Relaxed structures: Nb5Te2

In Nb5Te2, every Te atom was replaced by S or Se. Each began in the structure of Nb5Te2, and the atoms and the lattice relaxed within its symmetry.

Nb5S2 (I4/mmm), relaxed in r2SCAN+D3(BJ) (VASP):
{"group": "I4/mmm", "cell": {"a": 3.306, "c": 21.599}, "sites": [["Nb", "2a", 0, 0, 0], ["Nb", "4e", 0, 0, 0.1563], ["Nb", "4e", 0, 0, 0.4254], ["S", "4e", 0, 0, 0.3014]]}

Nb5S2 (I4/mmm), relaxed in rev-vdW-DF2 (VASP):
{"group": "I4/mmm", "cell": {"a": 3.31, "c": 21.602}, "sites": [["Nb", "2a", 0, 0, 0], ["Nb", "4e", 0, 0, 0.1562], ["Nb", "4e", 0, 0, 0.4256], ["S", "4e", 0, 0, 0.3006]]}

Nb5Se2 (I4/mmm), relaxed in rev-vdW-DF2 (VASP):
{"group": "I4/mmm", "cell": {"a": 3.353, "c": 23.268}, "sites": [["Nb", "2a", 0, 0, 0], ["Nb", "4e", 0, 0, 0.1402], ["Nb", "4e", 0, 0, 0.4312], ["Se", "4e", 0, 0, 0.3078]]}

Nb5Se2 (I4/mmm), held on the lattice of Nb5Te2, relaxed in r2SCAN+D3(BJ) (VASP):
{"group": "I4/mmm", "cell": {"a": 3.44, "c": 24.605}, "sites": [["Nb", "2a", 0, 0, 0], ["Nb", "4e", 0, 0, 0.1313], ["Nb", "4e", 0, 0, 0.4355], ["Se", "4e", 0, 0, 0.321]]}

Nb5Se2 (I4/mmm), held on the lattice of Nb5Te2, relaxed in rev-vdW-DF2 (VASP):
{"group": "I4/mmm", "cell": {"a": 3.438, "c": 24.749}, "sites": [["Nb", "2a", 0, 0, 0], ["Nb", "4e", 0, 0, 0.13], ["Nb", "4e", 0, 0, 0.4359], ["Se", "4e", 0, 0, 0.3212]]}
